Relaxed point defects in AgInSe2 (I-42d)

Each is one defect in a periodic cell, named by the atoms that it adds and removes. Nearby atoms may have rearranged, and its site needn't be the most stable one. Unless it was free, the lattice is the bulk crystal's, which may come from another functional.

Ag in place of one In atom (Ag13In11Se24, charge -2), relaxed in r2SCAN+rVV10:
48
Lattice="3.0587 -9.1762 -5.8999 3.0587 9.1762 -5.8999 9.1762 -3.0587 5.8999" pbc="T T T"
Ag 6.101 0.023 -11.717
In 9.15 -0.096 -8.857
Ag 6.171 -3.07 -8.826
Ag 6.06 3.056 -8.827
Se 4.573 -4.618 -7.382
Se 7.628 -1.479 -7.406
Se 4.598 1.495 -7.379
Ag 9.099 -3.029 -5.956
In 6.133 -6.118 -5.92
Ag 6.112 -0.006 -5.88
In 12.174 0.003 -5.912
Ag 3.11 3.026 -5.933
In 6.134 6.065 -5.902
Ag 3.091 -3.027 -5.844
Ag 9.196 3.021 -5.813
Se 10.693 -1.546 -4.461
Se 4.651 -7.621 -4.413
Se 7.59 -4.575 -4.425
Se 13.716 -4.596 -4.382
Se 4.597 -1.514 -4.405
Se 7.649 1.494 -4.422
Se 4.648 4.551 -4.415
In 6.018 -3.041 -2.989
In 6.221 3.003 -2.999
Ag 9.161 -6.089 -2.941
In 12.263 -2.96 -2.93
Ag 3.029 -0.056 -2.929
Ag 9.182 0.019 -2.936
In 12.243 3.047 -2.942
Ag 9.159 6.112 -2.929
Se 10.699 -10.665 -1.467
Se 7.627 -7.69 -1.523
Se 4.608 -4.614 -1.459
Se 10.729 -4.545 -1.499
Se 7.651 -1.605 -1.504
Se 4.583 1.577 -1.516
Se 1.495 -1.583 -1.413
Se 10.717 1.57 -1.446
Se 7.633 4.565 -1.448
In 9.195 -3.064 -0.025
Ag 6.155 0.024 -0.049
In 9.189 3.091 -0.004
Se 10.643 -7.642 1.435
Se 4.596 -1.535 1.411
Se 7.709 -4.572 1.487
Se 10.675 -1.526 1.474
Se 7.682 1.546 1.468
In 9.174 -0.001 2.94

Ag in place of one In atom (Ag13In11Se24, charge -1, atomic moments summing to 0.8 μB), relaxed in r2SCAN+rVV10:
48
Lattice="3.0587 -9.1762 -5.8999 3.0587 9.1762 -5.8999 9.1762 -3.0587 5.8999" pbc="T T T"
Ag 6.107 0.027 -11.727
In 9.161 -0.063 -8.864
Ag 6.172 -3.091 -8.848
Ag 6.052 3.061 -8.834
Se 4.578 -4.612 -7.378
Se 7.598 -1.464 -7.427
Se 4.624 1.471 -7.378
Ag 9.091 -3.008 -5.97
In 6.134 -6.114 -5.917
Ag 6.123 -0.009 -5.87
In 12.191 -0.003 -5.915
Ag 3.114 3.02 -5.942
In 6.137 6.08 -5.901
Ag 3.086 -3.034 -5.845
Ag 9.189 3.031 -5.834
Se 4.643 -7.612 -4.411
Se 7.597 -4.557 -4.431
Se 13.729 -4.599 -4.393
Se 4.595 -1.514 -4.411
Se 10.698 -1.543 -4.45
Se 7.642 1.518 -4.425
Se 4.654 4.541 -4.422
Ag 9.153 -6.086 -2.95
In 6.031 -3.033 -2.977
Ag 9.168 0.024 -2.952
In 6.203 3.004 -2.962
In 12.252 -3.004 -2.932
Ag 3.027 -0.061 -2.933
In 12.246 3.051 -2.935
Ag 9.168 6.107 -2.935
Se 10.704 -10.671 -1.472
Se 7.633 -7.684 -1.51
Se 4.602 -4.606 -1.463
Se 10.719 -4.559 -1.488
Se 7.657 -1.595 -1.5
Se 4.576 1.563 -1.505
Se 10.712 1.551 -1.454
Se 1.497 -1.579 -1.414
Se 7.635 4.579 -1.442
In 9.195 -3.063 -0.012
Ag 6.15 0.013 -0.042
In 9.181 3.079 0.009
Se 10.649 -7.648 1.449
Se 4.59 -1.535 1.432
Se 7.706 -4.583 1.484
Se 10.685 -1.524 1.474
Se 7.674 1.539 1.472
In 9.177 0.003 2.945

In in place of one Se atom (Ag12In13Se23, charge +1), relaxed in r2SCAN+rVV10:
48
Lattice="3.0587 -9.1762 -5.8999 3.0587 9.1762 -5.8999 9.1762 -3.0587 5.8999" pbc="T T T"
Ag 6.412 -2.882 -8.965
In 8.95 -0.23 -8.698
Ag 5.848 3.274 -8.657
Se 4.633 -4.375 -7.666
Se 4.739 1.318 -7.445
Se 7.737 -1.786 -7.032
In 5.848 -5.955 -6.028
Ag 3.203 -3.026 -5.957
Ag 3.214 2.951 -6.028
In 12.197 0.02 -5.896
In 6.19 -0.128 -5.792
Ag 9.422 -3.381 -5.698
Se 13.762 -4.645 -4.459
Se 4.652 4.529 -4.486
In 4.313 -7.717 -4.427
Se 7.521 -4.676 -4.434
Se 10.77 -1.538 -4.393
Se 7.633 1.539 -4.43
Se 4.552 -1.494 -4.327
Ag 9.167 -6.128 -2.981
In 6.135 -3.059 -2.978
In 12.235 -3.132 -2.987
Ag 9.164 0.004 -2.939
Ag 3.081 0.186 -2.887
In 6.111 3.029 -2.927
Se 7.643 -7.799 -1.592
Se 7.769 4.519 -1.561
Se 10.799 -10.508 -1.512
Se 4.653 -4.619 -1.48
Se 10.701 -4.587 -1.498
Se 1.635 -1.538 -1.461
Se 7.619 -1.542 -1.475
Se 10.827 1.509 -1.539
Se 4.563 1.67 -1.355
Ag 11.941 5.925 -0.316
In 9.233 2.963 -0.091
Ag 6.242 -6.235 -0.037
In 3.142 -3.103 0.032
In 9.191 -3.041 -0.049
Ag 6.022 -0.072 0.016
Se 10.723 -7.582 1.37
Se 7.713 -4.593 1.437
Se 10.722 -1.503 1.387
Se 7.647 1.535 1.369
Se 4.539 -1.564 1.575
In 9.26 0.116 2.802
In 9.243 -6.069 2.932
Ag 6.273 -3.006 2.979

In in place of one Se atom (Ag12In13Se23, charge +3), relaxed in r2SCAN+rVV10:
48
Lattice="3.0587 -9.1762 -5.8999 3.0587 9.1762 -5.8999 9.1762 -3.0587 5.8999" pbc="T T T"
Ag 5.935 -3.532 -8.764
Ag 5.704 3.34 -8.451
In 9.764 -0.866 -8.1
Se 7.391 -1.618 -7.552
Se 4.546 1.362 -7.38
Se 4.268 -4.675 -7.12
In 6.645 -5.301 -6.495
Ag 9.203 -2.818 -6.026
In 6.123 -0.035 -5.876
In 6.119 5.933 -5.942
In 5.286 -8.444 -5.421
Se 10.857 -1.524 -4.472
Se 7.786 1.395 -4.51
Se 7.768 -4.428 -4.39
Se 4.659 4.468 -4.401
Se 13.781 -4.77 -4.32
Se 4.593 -1.392 -4.287
In 6.333 2.95 -3.096
Ag 9.052 -6.228 -2.961
In 12.209 -3.176 -2.983
In 6.092 -3.009 -2.954
Ag 9.25 -0.139 -2.909
Ag 3.001 0.139 -2.768
Se 10.553 -4.574 -1.557
Se 10.692 -10.626 -1.51
Se 4.678 -4.659 -1.501
Se 1.556 -1.633 -1.47
Se 7.604 -1.526 -1.455
Se 10.708 1.548 -1.516
Se 4.65 1.693 -1.468
Se 7.629 4.553 -1.499
Se 7.652 -7.803 -1.424
Ag 11.834 5.799 -0.265
Ag 12.273 0.008 -0.09
In 9.157 -3.02 -0.014
Ag 6.228 0.109 0.016
In 9.193 3.041 -0.035
In 9.353 -9.072 0.114
Ag 6.247 -6.106 0.067
Ag 12.182 -5.735 0.065
Se 4.403 -1.387 1.272
Se 10.741 -1.53 1.43
Se 10.768 -7.462 1.504
Se 7.59 -4.424 1.527
Se 7.703 1.583 1.508
In 9.21 -0.038 2.846
In 9.052 -6.066 2.879
Ag 5.923 -2.842 2.966

In in place of one Se atom (Ag12In13Se23, charge -1), relaxed in r2SCAN+rVV10:
48
Lattice="3.0587 -9.1762 -5.8999 3.0587 9.1762 -5.8999 9.1762 -3.0587 5.8999" pbc="T T T"
In 8.939 0.188 -8.863
Ag 6.373 -2.935 -8.837
Ag 5.651 3.286 -8.481
Se 4.718 -4.529 -7.559
Se 7.884 -1.649 -7.182
Se 4.628 1.286 -7.242
Ag 3.251 -3.069 -5.989
Ag 3.166 3.059 -5.933
In 5.837 -6.253 -5.79
In 6.28 -0.189 -5.827
Ag 9.415 -3.273 -5.735
Se 7.606 -4.67 -4.486
Se 13.762 -4.719 -4.454
Se 4.701 4.594 -4.479
In 3.799 -7.697 -4.398
Se 10.87 -1.543 -4.399
Se 7.679 1.519 -4.449
Se 4.637 -1.548 -4.348
In 6.197 -3.142 -3.003
In 12.31 -3.145 -2.978
Ag 9.203 -0.041 -2.965
In 6.134 3.015 -2.969
Ag 9.15 -6.129 -2.947
Ag 3.159 0.135 -2.913
Se 10.698 -10.599 -1.685
Se 7.759 4.5 -1.554
Se 7.738 -7.762 -1.467
Se 4.64 -4.641 -1.505
Se 10.75 -4.603 -1.496
Se 7.661 -1.59 -1.5
Se 1.604 -1.518 -1.502
Se 10.804 1.532 -1.55
Se 4.621 1.663 -1.411
Ag 11.884 5.891 -0.356
In 9.244 -3.053 -0.056
In 9.199 2.95 -0.06
In 9.288 -9.184 -0.005
Ag 6.246 -6.181 -0.021
In 3.165 -3.053 -0.025
Ag 6.084 -0.06 -0.037
Se 10.743 -7.532 1.429
Se 7.705 -4.533 1.435
Se 10.727 -1.51 1.419
Se 7.643 1.511 1.403
Se 4.466 -1.446 1.474
Ag 6.037 -3.003 2.832
In 9.208 -6.036 2.912
In 9.266 0.107 2.86

In in place of one Se atom (Ag12In13Se23, charge +2, atomic moments summing to 0.6 μB), relaxed in r2SCAN+rVV10:
48
Lattice="3.0587 -9.1762 -5.8999 3.0587 9.1762 -5.8999 9.1762 -3.0587 5.8999" pbc="T T T"
Ag 6.298 -2.997 -8.917
In 9.12 -0.21 -8.687
Ag 5.859 3.273 -8.65
Se 4.583 -4.466 -7.564
Se 4.724 1.336 -7.453
Se 7.696 -1.709 -7.154
In 6.006 -5.979 -6.049
Ag 3.139 -2.995 -5.966
Ag 3.212 2.964 -6.032
In 12.22 0.011 -5.879
In 6.171 6.065 -5.866
Ag 9.352 -3.27 -5.79
In 6.18 -0.092 -5.793
Se 4.643 4.521 -4.466
In 4.244 -7.714 -4.416
Se 13.76 -4.651 -4.421
Se 7.55 -4.625 -4.445
Se 4.559 -1.504 -4.365
Se 10.755 -1.528 -4.406
Se 7.652 1.531 -4.424
Ag 9.161 -6.119 -3.019
In 12.214 -3.118 -2.984
In 6.114 -3.041 -2.968
Ag 9.175 0.004 -2.923
Ag 3.072 0.146 -2.928
In 6.145 3.04 -2.937
Se 7.67 -7.74 -1.554
Se 10.804 -10.547 -1.486
Se 4.648 -4.612 -1.475
Se 10.681 -4.585 -1.518
Se 1.636 -1.54 -1.467
Se 7.628 -1.546 -1.485
Se 10.816 1.516 -1.521
Se 7.756 4.537 -1.535
Se 4.589 1.609 -1.404
Ag 11.968 5.894 -0.28
In 9.229 2.973 -0.075
Ag 6.213 -6.203 -0.015
In 9.183 -3.049 -0.05
Ag 6.071 -0.061 0.015
Se 10.729 -7.584 1.388
Se 7.709 -4.591 1.444
Se 10.732 -1.515 1.37
Se 7.662 1.533 1.394
Se 4.574 -1.569 1.54
In 9.251 0.06 2.794
In 9.225 -6.074 2.944
Ag 6.272 -3.019 2.986

In in place of one Ag atom (Ag11In13Se24, charge +2), loosely relaxed in r2SCAN+rVV10:
48
Lattice="3.0587 -9.1762 -5.8999 3.0587 9.1762 -5.8999 9.1762 -3.0587 5.8999" pbc="T T T"
Ag 6.129 -3.068 -8.827
In 9.192 -0.091 -8.8
Ag 6.085 3.079 -8.845
Se 4.553 -4.594 -7.381
Se 4.611 1.506 -7.382
Se 7.62 -1.521 -7.347
In 6.153 -6.079 -6.001
In 3.061 -9.176 -5.898
Ag 9.133 -3.1 -5.856
Ag 3.069 -3.022 -5.865
In 6.108 0.004 -5.877
Ag 3.097 3.042 -5.881
In 12.186 0.032 -5.845
In 6.172 6.074 -5.838
Se 4.612 -7.663 -4.444
Se 7.57 -4.625 -4.407
Se 13.74 -4.568 -4.449
Se 4.596 -1.505 -4.406
Se 10.697 -1.537 -4.439
Se 7.633 1.538 -4.447
Se 4.608 4.595 -4.417
In 6.105 -3.038 -2.963
In 6.124 3.041 -2.976
In 12.149 3.041 -3.006
Ag 9.159 -6.1 -2.937
In 12.2 -2.985 -2.916
Ag 3.049 0.029 -2.929
Ag 9.143 0 -2.94
Ag 9.158 6.082 -2.926
Se 10.736 -10.68 -1.473
Se 7.646 -7.692 -1.503
Se 4.569 -4.552 -1.504
Se 10.728 -4.573 -1.507
Se 1.503 -1.556 -1.459
Se 7.632 -1.558 -1.48
Se 4.61 1.539 -1.477
Se 10.726 1.52 -1.479
Se 7.613 4.563 -1.469
In 9.177 -3.071 -0.058
In 9.148 3.015 -0.093
Ag 6.12 -6.108 -0.018
Ag 6.174 0.033 0.029
Se 7.659 -4.56 1.444
Se 10.694 -1.567 1.432
Se 10.674 -7.619 1.467
Se 4.598 -1.514 1.471
Se 7.703 1.564 1.502
In 9.263 0.014 2.864

In in place of one Ag atom (Ag11In13Se24, charge +1, atomic moments summing to 0.7 μB), relaxed in r2SCAN+rVV10:
48
Lattice="3.0587 -9.1762 -5.8999 3.0587 9.1762 -5.8999 9.1762 -3.0587 5.8999" pbc="T T T"
Ag 6.082 3.068 -8.851
Ag 6.131 -3.065 -8.831
In 9.194 -0.064 -8.803
Se 4.567 -4.603 -7.383
Se 4.603 1.499 -7.378
Se 7.633 -1.517 -7.349
In 6.151 -6.079 -5.967
Ag 9.163 -3.082 -5.868
Ag 3.079 -3.033 -5.872
In 6.111 -0.002 -5.883
In 12.181 0.04 -5.877
Ag 3.096 3.052 -5.885
In 6.183 6.063 -5.869
Se 4.646 -7.64 -4.42
Se 7.598 -4.596 -4.414
Se 13.685 -4.612 -4.403
Se 4.601 -1.506 -4.405
Se 10.712 -1.522 -4.427
Se 7.625 1.538 -4.442
Se 4.616 4.599 -4.42
In 6.109 -3.046 -2.963
In 6.115 3.042 -2.969
In 12.18 3.029 -3.011
Ag 9.162 -6.097 -2.941
In 12.19 -3.007 -2.91
Ag 3.049 0.039 -2.929
Ag 9.149 0.009 -2.938
Ag 9.164 6.098 -2.922
Se 10.697 -10.62 -1.507
Se 7.631 -7.665 -1.495
Se 4.593 -4.577 -1.512
Se 10.715 -4.573 -1.478
Se 1.555 -1.612 -1.498
Se 7.632 -1.558 -1.48
Se 4.608 1.544 -1.467
Se 10.725 1.534 -1.477
Se 7.617 4.564 -1.484
In 9.131 3.014 -0.075
Ag 6.12 -6.106 -0.006
In 9.164 -3.071 -0.041
Ag 6.157 0.01 0.032
In 12.223 6.103 -0.018
Se 10.68 -7.641 1.45
Se 10.688 -1.555 1.431
Se 7.661 -4.564 1.464
Se 4.575 -1.527 1.476
Se 7.673 1.553 1.491
In 9.239 0.024 2.865

One Ag vacancy (Ag23In24Se48, charge -1), relaxed in r2SCAN+rVV10:
95
Lattice="-9.1762 -9.1762 -5.8999 9.1762 -9.1762 -5.8999 6.1175 -6.1175 11.7997" pbc="T T T"
Se 1.474 -17.016 -10.527
Ag 0.109 -15.42 -8.974
Se 1.527 -19.867 -7.401
Se 1.523 -13.764 -7.43
Se -4.602 -13.724 -7.36
In 0.009 -18.353 -5.937
Ag 3.071 -15.276 -5.9
In 0.014 -12.263 -5.934
In -6.155 -12.185 -5.941
In 6.185 -12.196 -5.87
Ag -3.074 -9.18 -5.897
Ag 3.094 -9.189 -5.9
Se 7.703 -10.524 -4.628
Se 4.624 -19.898 -4.403
Se 1.499 -16.823 -4.435
Se -1.492 -13.772 -4.435
Se 4.647 -13.745 -4.432
Se -4.621 -10.723 -4.417
Se 1.501 -10.723 -4.445
Se -1.498 -7.652 -4.428
Se 4.622 -7.633 -4.415
Ag 9.065 -12.108 -3.066
In -0.001 -9.193 -2.964
In 6.169 -9.212 -3.023
In -6.169 -9.149 -3.019
Ag 3.062 -18.345 -2.937
In -0.005 -15.306 -2.95
In 6.117 -15.285 -2.939
Ag -3.057 -12.246 -2.944
Ag 3.059 -12.243 -2.941
Ag -3.074 -6.119 -2.942
Ag 3.049 -6.122 -2.933
Se -1.533 -16.797 -1.462
Se 4.594 -16.786 -1.451
Se 1.518 -13.8 -1.467
Se 7.684 -13.775 -1.505
Se -1.523 -10.683 -1.465
Se 4.624 -10.676 -1.501
Se -4.615 -7.7 -1.493
Se 1.514 -7.692 -1.471
Se 7.658 -7.677 -1.51
Se -1.534 -4.568 -1.481
Se 4.77 -22.988 -1.279
Ag 6.126 -18.369 0.029
Ag 0.022 -18.341 0.028
In 3.044 -15.298 0.02
In 9.199 -15.271 0.001
Ag -0.01 -12.248 0.044
Ag 6.137 -12.243 0.002
Ag 12.227 -12.226 0.009
In -3.08 -9.187 -0.005
In 3.081 -9.186 -0.027
Ag 0.015 -6.097 0.027
Ag 6.13 -6.137 -0.015
Se 4.559 -19.91 1.492
Se 1.542 -16.795 1.529
Se 7.695 -16.808 1.47
Se -1.561 -13.778 1.513
Se 4.554 -13.756 1.476
Se 10.705 -13.778 1.518
Se 1.575 -10.691 1.471
Se 7.693 -10.695 1.474
Se -1.579 -7.647 1.469
Se 4.552 -7.646 1.468
Se 1.561 -4.552 1.495
In 3.058 -18.374 2.943
In 9.198 -18.354 2.942
In 3.053 -6.1 2.94
Ag 6.12 -15.289 2.96
In -3.098 -12.278 3.011
In 3.039 -12.243 2.965
In 9.19 -12.225 2.954
Ag -0.001 -9.163 2.959
Ag 6.103 -9.179 2.96
Ag -0.127 -15.398 3.088
Ag 12.347 -15.19 3.089
Se 4.586 -16.865 4.423
Se 10.735 -16.866 4.408
Se 1.503 -13.743 4.413
Se 7.656 -13.723 4.437
Se -1.522 -10.738 4.417
Se 4.578 -10.741 4.437
Se 10.724 -10.747 4.445
Se 1.546 -7.613 4.432
Se 4.594 -4.627 4.439
In -0.063 -12.287 5.93
In 12.281 -12.289 5.866
In 6.124 -12.221 5.916
Ag 3.073 -9.164 5.945
In 6.115 -6.121 5.934
Se 1.476 -10.735 7.352
Se 7.611 -10.683 7.396
Se 4.615 -7.637 7.419
In 6.154 -9.136 8.917
Se 7.462 -7.604 10.527
